Relaxed structures: amorphous B46Si37N17 at 2.293 g/cm³

A learned potential made each cell by melting and quenching, and DFT then relaxed it at 0 K.

A cell of the glass, at a fixed density (B45N17Si36), relaxed in r2SCAN+rVV10:
98
Lattice="10.792 0 0 0 10.792 0 0 0 10.792" pbc="T T T"
B 2.615 9.306 0.247
B 5.764 1.563 0.637
Si 9.361 0.132 0.661
N 4.862 0.446 0.705
N 8.916 3.24 0.724
B 9.97 2.269 0.814
B 3.763 5.669 0.782
Si 1.756 5.992 0.913
Si 7.376 9.562 0.922
N 0.544 2.757 1.012
N 2.296 10.377 1.138
Si 6.127 4.186 1.487
Si 8.888 6.943 1.526
N 5.54 2.602 1.614
Si 3.546 0.577 1.797
B 4.208 3.116 1.856
Si 8.991 4.585 1.919
N 4.45 4.703 1.881
N 3.093 2.287 1.955
B 1.374 10.232 2.282
N 7.367 4.555 2.545
Si 1.456 2.551 2.556
Si 10.235 10.154 2.667
Si 6.112 8.862 2.889
Si 1.698 7.024 3.035
B 0.86 0.782 3.297
B 1.14 8.901 3.331
Si 4.096 7.502 3.483
N 3.62 10.777 3.453
Si 7.849 7.485 3.623
Si 4.639 5.307 3.767
B 2.216 10.358 3.793
B 1.264 3.929 4.053
Si 10.102 4.51 4.052
Si 6.999 5.292 4.095
B 10.195 0.449 4.334
B 1.118 5.663 4.427
Si 5.012 10.333 4.403
B 10.629 9.476 4.74
B 9.214 1.624 4.879
B 0.936 0.101 5.032
B 1.577 9.317 5.014
Si 5.941 1.622 5.166
B 3.687 4.267 5.208
B 10.467 6.267 5.169
Si 9.378 7.935 5.301
B 7.778 2.415 5.439
B 2.083 4.751 5.51
B 9.399 3.176 5.573
B 1.196 3.274 5.618
B 7.86 4.252 5.6
Si 4.051 8.486 5.654
B 4.314 2.822 5.77
N 2.354 8.659 6.096
B 1.011 5.966 6.221
Si 1.405 1.378 6.387
B 10.749 2.847 6.711
B 7.215 1.61 6.982
B 3.343 2.03 7.036
B 8.088 3.275 6.957
B 0.989 4.377 6.985
B 8.589 7.859 7.127
Si 4.473 4.407 7.181
B 7.574 4.915 7.288
Si 1.508 7.622 7.258
Si 5.336 2.252 7.437
Si 5.241 7.533 7.479
B 7.881 9.383 7.625
B 7.933 0.23 7.711
B 5.965 5.609 7.716
Si 10.264 8.749 7.894
B 8.018 6.428 8.037
Si 9.864 0.218 8.127
B 0.379 1.725 8.112
B 7.089 8.017 8.054
B 2.211 1.591 8.28
B 3.775 0.992 8.417
Si 2.473 3.74 8.436
B 8.506 3.893 8.482
Si 10.517 3.708 8.608
N 2.221 7.479 8.862
N 4.857 0.299 8.966
Si 6.634 0.473 9.168
Si 3.873 7.663 9.396
B 7.468 7.041 9.548
B 7.076 8.644 9.61
Si 5.993 5.774 9.744
Si 7.685 3.246 10.199
N 6.401 9.79 10.222
Si 10.052 8.893 10.264
B 4.85 10.244 10.329
N 6.774 1.737 10.358
Si 1.353 7.863 10.392
N 3.863 9.14 10.353
N 4.456 6.271 10.481
Si 1.067 3.96 10.605
N 6.555 4.458 10.684
B 8.294 7.978 10.785

A cell of the glass, at a fixed density (B47N17Si38), relaxed in r2SCAN+rVV10:
102
Lattice="10.9508 0 0 0 10.9508 0 0 0 10.9508" pbc="T T T"
Si 3.552 10.465 0.031
B 5.624 5.379 0.076
Si 8.697 8.125 0.057
Si 7.648 5.797 0.235
B 0.041 1.853 0.338
B 2.051 4.867 0.546
Si 0.177 5.519 0.492
B 2.973 6.419 0.541
Si 1.728 9.065 0.514
B 2.408 1.075 0.58
B 4.542 6.217 1.186
Si 5.052 9.816 1.612
N 0.031 2.254 1.727
Si 4.687 4.089 1.726
Si 7.549 2.296 1.772
B 3.059 5.28 1.837
N 2.481 1.602 1.931
B 8.507 5.958 2.064
B 10.189 6.365 2.144
B 8.993 7.722 2.129
Si 5.514 7.563 2.271
B 1.203 1.998 2.52
Si 6.073 0.697 2.613
Si 1.24 8.743 2.732
Si 3.952 2.061 2.812
Si 9.648 2.782 2.845
B 7.425 7.172 2.827
Si 6.571 3.974 3.076
B 10.567 7.759 3.145
B 9.521 4.988 3.324
B 7.682 5.534 3.494
Si 2.137 5.78 3.597
B 0.088 6.1 3.7
Si 3.87 9.804 3.705
B 8.171 8.42 3.756
B 2.779 7.877 3.905
N 1.005 1.977 3.977
B 4.515 7.901 4.041
Si 6.975 10.049 4.151
B 10.608 1.747 4.449
N 3.427 2.327 4.461
B 9.676 8.699 4.518
B 7.396 6.874 4.566
Si 1.806 9.728 4.682
B 2.099 1.962 4.91
B 3.568 6.706 4.929
B 10.712 7.402 4.919
B 5.306 9.293 4.981
B 10.102 5.644 5.052
Si 6.576 2.92 5.201
B 8.41 5.655 5.162
B 3.19 5.149 5.438
B 8.892 7.361 5.449
N 7.918 10.939 5.367
Si 5.701 7.353 5.498
Si 4.307 3.345 5.622
N 10.445 1.036 5.741
Si 9.559 10.449 5.657
B 6.996 0.983 5.833
N 1.857 1.649 6.323
Si 1.278 7.965 6.292
Si 7.51 4.578 6.643
Si 0.051 4.755 6.612
B 3.036 6.691 6.607
B 0.526 1.247 6.782
Si 4.94 10.059 6.783
N 6.142 0.575 6.987
B 3.148 1.371 6.979
N 4.195 2.342 7.123
B 4.685 6.946 7.153
N 9.822 9.638 7.216
Si 2.219 5.001 7.339
N 3.501 10.944 7.325
Si 8.771 8.166 7.398
B 5.298 1.627 7.769
B 10.913 8.943 7.83
Si 5.681 5.471 7.912
Si 9.32 4.009 7.951
Si 10.268 6.414 8.156
N 0.255 1.154 8.262
Si 5.069 8.405 8.486
Si 7.118 0.358 8.552
N 8.513 1.334 8.715
Si 2.636 10.362 8.687
B 9.962 1.336 8.981
N 5.863 1.513 9.076
Si 7.262 8.978 9.186
B 1.285 0.848 9.278
Si 3.028 4.165 9.541
B 3.362 8.763 9.489
B 4.983 4.846 9.567
B 0.559 6.661 9.695
Si 9.408 4.956 9.991
Si 10.874 8.545 9.96
B 8.467 1.841 10.161
B 6.016 2.376 10.236
B 1.961 5.962 10.194
N 9.883 1.743 10.398
B 2.596 7.585 10.384
N 1.262 1.308 10.665
B 5.009 3.618 10.713
N 7.345 2.232 10.93

A cell of the glass, at a fixed density (B45N17Si36), relaxed in r2SCAN+rVV10:
98
Lattice="10.792 0 0 0 10.792 0 0 0 10.792" pbc="T T T"
B 6.185 7.543 0.008
Si 5.424 2.592 0.08
B 2.843 9.255 0.21
B 7.267 10.257 0.307
Si 5.205 4.947 0.37
B 7.765 6.795 0.418
Si 8.822 2.876 0.527
B 1.8 7.765 0.47
B 3.571 7.573 0.671
B 8.801 9.661 0.727
B 6.004 9.137 0.814
Si 7.708 4.862 0.978
Si 10.521 10.64 0.954
B 4.312 9.125 1.29
B 1.377 9.458 1.252
B 8.683 8.07 1.357
Si 3.028 1.524 1.6
B 6.922 7.777 1.63
B 2.898 10.262 1.66
B 7.459 9.456 1.85
B 2.452 6.809 1.864
B 4.982 2.185 2.038
Si 10.295 1.905 2.177
B 1.121 7.996 2.163
Si 1.933 4.756 2.401
Si 10.042 5.054 2.404
B 4.051 7.542 2.393
Si 4.292 4.078 2.46
B 1.54 2.468 2.578
Si 10.068 7.445 2.606
Si 5.838 6.61 2.951
B 1.828 9.531 2.99
Si 5.765 0.797 3.156
Si 7.088 4.572 3.228
Si 4.035 9.83 3.292
B 7.333 10.365 3.382
B 5.709 3.077 3.535
Si 2.37 7.625 3.794
B 0.701 2.045 3.958
Si 7.042 8.496 3.953
B 8.907 4.663 4.112
Si 0.617 10.68 4.134
B 9.74 1.861 4.213
B 9.938 6.08 4.2
Si 8.98 10.771 4.422
Si 1.102 5.823 4.631
Si 4.649 7.966 4.637
Si 9.095 7.713 4.928
B 9.206 3.324 5.063
B 10.777 2.664 5.402
Si 5.728 2.978 5.531
N 0.749 10.151 5.829
N 6.648 1.662 6.24
Si 9.943 9.553 6.236
B 1.442 2.436 6.274
N 4.206 2.734 6.262
N 2.243 1.241 6.414
B 3.671 1.414 6.45
N 6.335 4.407 6.381
N 8.53 3.257 6.55
B 3.41 3.855 6.648
N 4.53 0.26 6.677
B 9.966 3.559 6.663
B 1.775 10.681 6.683
B 5.947 0.494 6.792
B 7.905 1.932 6.838
N 2.008 3.648 6.787
B 7.658 4.445 6.915
Si 1.158 5.137 6.893
N 3.943 5.188 6.905
B 5.398 5.378 6.921
N 10.428 4.623 7.49
B 3.968 9.93 7.453
B 3.253 6.211 7.73
N 5.903 6.469 7.688
N 2.528 9.958 7.733
N 6.71 10.493 7.69
N 8.157 5.44 7.848
N 1.863 6.164 8.075
N 4.809 9.004 8.175
Si 8.088 0.585 8.313
B 9.56 5.53 8.271
B 7.182 6.427 8.302
B 6.122 9.51 8.524
Si 4.618 7.302 8.576
Si 9.757 9.795 8.595
N 10.167 6.447 9.272
Si 2.508 10.566 9.41
Si 0.363 0.589 9.586
B 7.399 7.399 9.622
Si 1.112 6.359 9.677
Si 9.214 7.865 9.956
B 6.795 8.982 9.96
Si 3.242 2.103 10.088
Si 10.785 2.8 10.109
Si 7.313 1.326 10.409
B 4.686 6.735 10.501
Si 1.818 4.092 10.629

A cell of the glass, at a fixed density (B47N17Si38), relaxed in r2SCAN+rVV10:
102
Lattice="10.9508 0 0 0 10.9508 0 0 0 10.9508" pbc="T T T"
Si 3.093 7.149 0.077
Si 6.797 7.285 0.074
B 4.386 1.466 0.304
B 3.003 2.535 0.297
B 6.039 3.47 0.509
Si 10.204 6.012 0.753
Si 4.417 10.377 0.772
B 3.231 4.127 0.868
Si 1.281 9.593 0.877
Si 7.935 2.862 1.018
Si 1.093 2.24 1.069
Si 10.544 0.275 1.243
B 0.083 4.168 1.227
B 4.893 4.648 1.254
B 4.481 2.873 1.402
Si 1.246 7.232 1.492
N 7.323 8.209 1.628
N 8.887 6.247 1.864
N 5.482 9.93 2.1
Si 1.76 4.695 2.198
B 8.536 7.641 2.166
B 6.774 9.336 2.401
Si 9.531 3.622 2.551
B 4.842 5.198 2.839
Si 2.66 10.305 2.811
N 10.156 0.135 2.964
N 9.462 8.301 3.04
B 1.293 2.207 3.09
B 9.204 5.495 3.089
B 4.672 10.266 3.235
Si 4.544 2.998 3.434
Si 1.934 8.169 3.548
N 7.407 9.87 3.664
B 0.092 1.059 3.77
B 10.805 2.788 3.828
Si 3.513 6.352 3.753
Si 9.161 9.851 3.757
B 1.928 0.83 3.915
B 10.273 7.505 3.942
B 1.406 3.689 3.951
Si 6.341 4.883 4.045
N 9.818 6.146 4.224
B 2.779 2.508 4.341
N 0.526 8.14 4.558
N 5.103 10.374 4.609
B 6.564 10.148 4.858
Si 6.289 2.525 5.086
B 10.345 1.952 5.191
B 2.868 0.994 5.387
B 0.281 3.562 5.45
N 9.642 9.684 5.395
B 2.065 3.888 5.502
Si 0.89 0.163 5.598
Si 10.225 5.285 5.736
B 0.101 9.117 5.689
B 4.14 10.799 5.674
Si 8.514 2.201 5.934
Si 2.846 5.769 5.892
B 2.959 2.546 6.2
N 7.077 10.218 6.236
Si 6.072 5.145 6.311
Si 0.851 6.697 6.695
Si 8.771 10.287 6.749
B 0.052 1.726 6.791
Si 8.28 4.437 6.792
Si 4.806 3.012 6.862
B 1.855 1.433 7.009
B 1.407 3.123 6.953
N 0.25 8.344 7.004
B 4.181 10.335 7.306
B 9.498 1.132 7.519
Si 4.419 6.189 7.674
Si 6.088 10.337 7.682
N 8.948 9.04 8.012
B 10.263 8.434 8.1
N 1.352 6.006 8.289
Si 3.954 8.603 8.256
Si 2.968 0.592 8.448
Si 1.56 4.277 8.664
B 8.769 1.666 8.94
B 4.71 3.25 8.879
Si 7.882 3.603 8.906
B 7.953 8.548 8.925
N 6.567 9.049 8.861
Si 6.855 1.1 9.101
B 4.677 4.953 9.324
N 10.624 7.761 9.343
Si 1.373 7.332 9.383
B 3.779 2.017 9.719
Si 2.264 9.65 9.653
B 6.104 3.928 9.754
B 3.208 3.887 9.866
B 5.703 8.564 9.911
N 8.231 7.529 9.953
B 5.522 2.223 10.079
B 9.602 7.158 10.132
B 9.148 2.796 10.194
Si 10.855 3.684 10.263
B 4.069 8.865 10.369
B 5.756 5.332 10.816
Si 8.596 0.91 10.929
B 3.962 5.362 10.864

A cell of the glass, at a fixed density (B45N17Si36), relaxed in r2SCAN+rVV10:
98
Lattice="10.792 0 0 0 10.792 0 0 0 10.792" pbc="T T T"
B 5.252 2.731 0.054
Si 10.459 3.535 0.103
B 7.007 2.97 0.216
Si 6.121 10.313 0.161
B 9.338 6.867 0.363
B 8.719 8.493 0.517
Si 6.311 6.283 0.572
B 10.498 8.21 0.615
B 4.177 9.406 0.967
Si 2.914 4.231 1.219
B 4.758 7.664 1.351
Si 2.723 0.134 1.529
Si 8.452 2.549 1.605
Si 4.143 2.222 1.72
B 0.163 4.361 1.899
N 7.177 5.964 2.122
Si 8.898 6.197 2.142
N 1.515 4.209 2.293
Si 3.778 6.211 2.308
Si 8.17 8.973 2.399
Si 5.75 9.22 2.453
Si 0.189 8.234 2.631
N 9.991 4.989 2.811
B 6.425 5.91 3.339
N 9.166 7.615 3.291
Si 0.971 10.423 3.281
N 4.999 5.535 3.359
Si 9.22 10.785 3.5
B 1.853 4.089 3.694
Si 1.948 7.052 3.792
Si 5.339 1.45 3.897
Si 7.876 1.903 3.968
B 5.028 10.248 4.058
B 10.337 4.868 4.226
N 3.203 3.903 4.284
B 4.537 4.577 4.296
Si 3.066 9.918 4.543
N 0.7 4.039 4.576
N 7.093 6.162 4.617
N 2.896 8.218 4.724
Si 8.661 6.954 4.918
B 3.216 2.753 5.201
N 9.739 5.654 5.285
N 4.521 2.085 5.392
N 5.461 4.347 5.427
N 1.421 6.597 5.483
Si 9.025 9.95 5.637
B 6.482 5.379 5.678
B 1.087 3.616 5.896
B 2.318 7.609 5.912
N 2.031 2.502 5.965
N 8.86 8.273 6.079
Si 5.432 9.763 6.082
B 5.203 3.143 6.216
Si 0.17 5.917 6.517
Si 8.418 2.09 6.565
Si 3.215 10.433 6.962
Si 10.205 0.471 7.134
N 0.768 4.36 7.081
Si 1.584 1.346 7.167
Si 7.17 0.062 7.26
Si 6.765 5.902 7.542
B 8.994 8.204 7.614
Si 5.588 7.947 7.689
Si 2.247 8.405 7.719
B 5.565 2.982 7.889
B 10.17 6.887 8.098
B 7.371 3.065 8.154
B 1.367 3.879 8.311
B 8.447 6.702 8.351
B 6.509 1.583 8.515
B 0.362 8.324 8.518
B 8.248 9.616 8.545
B 9.959 9.716 8.503
N 1.258 2.433 8.582
B 6.243 4.409 8.684
B 7.373 8.11 8.738
B 4.04 8.303 8.941
Si 3.591 0.407 9.157
B 4.901 1.953 9.236
B 4.723 3.744 9.352
B 7.771 2.181 9.624
Si 2.824 4.643 9.587
B 7.619 3.984 9.688
Si 9.224 5.363 9.804
Si 2.525 6.98 9.783
B 0.731 2.054 9.868
B 0.2 9.361 9.939
B 0.607 7.663 10.11
B 7.609 9.156 10.138
B 4.373 9.598 10.073
B 9.247 9.907 10.162
Si 1.479 0.17 10.317
B 6.276 1.444 10.275
B 7.733 7.326 10.293
B 6.031 4.397 10.456
Si 9.121 1.1 10.682
B 4.025 8.092 10.652

A cell of the glass, at a fixed density (B47N17Si38), relaxed in r2SCAN+rVV10:
102
Lattice="10.9508 0 0 0 10.9508 0 0 0 10.9508" pbc="T T T"
N 1.45 4.902 0.169
N 0.91 8.59 0.353
Si 9.182 10.691 0.355
B 6.068 0.752 0.527
B 9.705 3.797 0.462
B 0.208 4.614 0.67
Si 2.603 8.955 0.69
Si 0.66 1.045 0.828
B 5.838 2.434 0.796
B 2.859 4.56 0.773
B 8.972 6.637 0.987
N 3.574 5.844 1.138
B 8.6 4.86 1.311
B 7.368 0.038 1.365
B 7.767 7.785 1.532
Si 10.674 9.094 1.538
B 7.646 9.415 1.644
B 2.348 2.234 1.683
Si 6.636 4.809 1.815
Si 4.514 1.393 1.924
N 2.616 3.631 1.951
B 10.137 4.019 2.099
B 6.305 2.9 2.339
B 9.521 7.589 2.322
N 2.672 9.396 2.443
B 3.692 6.275 2.462
B 1.029 1.418 2.726
Si 7.883 1.459 2.78
Si 6.302 6.981 2.796
N 4.595 7.399 2.793
Si 9.535 5.669 3.033
Si 1.176 10.259 2.972
B 7.411 10.387 3.025
Si 10.105 2.343 3.201
B 2.49 4.26 3.23
N 2.911 5.626 3.492
Si 8.363 8.608 3.515
Si 3.703 8.618 3.651
Si 5.894 2.057 4.098
B 1.739 2.083 4.171
N 2.074 3.469 4.348
B 6.778 0.235 4.382
B 2.608 6.275 4.747
B 6.815 7.846 4.654
Si 5.589 9.47 4.839
N 2.772 7.723 4.901
Si 8.58 5.058 5.188
N 1.958 1.217 5.267
Si 1.131 10.657 5.372
Si 9.702 2.976 5.492
B 8.456 8.224 5.475
B 2.134 4.03 5.679
Si 6.833 3.459 5.773
N 2.144 5.46 5.857
B 7.178 6.953 5.996
B 2.26 8.278 6.143
B 8.883 6.779 6.241
B 9.032 9.714 6.208
Si 7.381 10.818 6.348
B 10.275 10.929 6.301
B 2.57 1.789 6.445
N 2.228 9.726 6.359
N 2.232 3.145 6.793
B 9.874 1.683 6.909
B 9.565 8.213 6.89
B 1.813 6.01 7.148
N 1.721 7.468 7.206
Si 5.314 9.165 7.231
N 3.506 1.09 7.278
Si 7.873 1.947 7.352
Si 5.491 4.252 7.494
Si 5.79 6.734 7.502
B 9.835 6.737 7.566
Si 3.269 10.339 7.626
B 10.102 9.754 7.679
B 10.662 0.532 7.861
Si 0.329 8.069 8.155
B 6.702 10.194 8.342
Si 1.592 3.41 8.4
N 1.557 5.206 8.351
B 10.873 2.05 8.496
Si 4.366 2.109 8.452
Si 8.905 5.837 8.981
Si 8.563 9.876 9.132
Si 7.164 4.288 9.204
B 7.675 2.358 9.301
Si 5.464 0.165 9.615
B 3.063 2.81 9.846
Si 1.645 6.115 9.848
Si 5.87 6.868 9.891
Si 9.562 2.35 10.018
Si 3.125 10.689 10.092
B 0.386 7.728 10.163
B 6.383 1.935 10.261
Si 7.966 7.87 10.284
B 9.852 6.941 10.446
N 3.723 3.841 10.657
B 6.199 5.094 10.74
Si 3.692 7.039 10.822
B 2.474 1.518 10.926
B 5.125 3.768 10.884
B 9.599 5.371 10.893
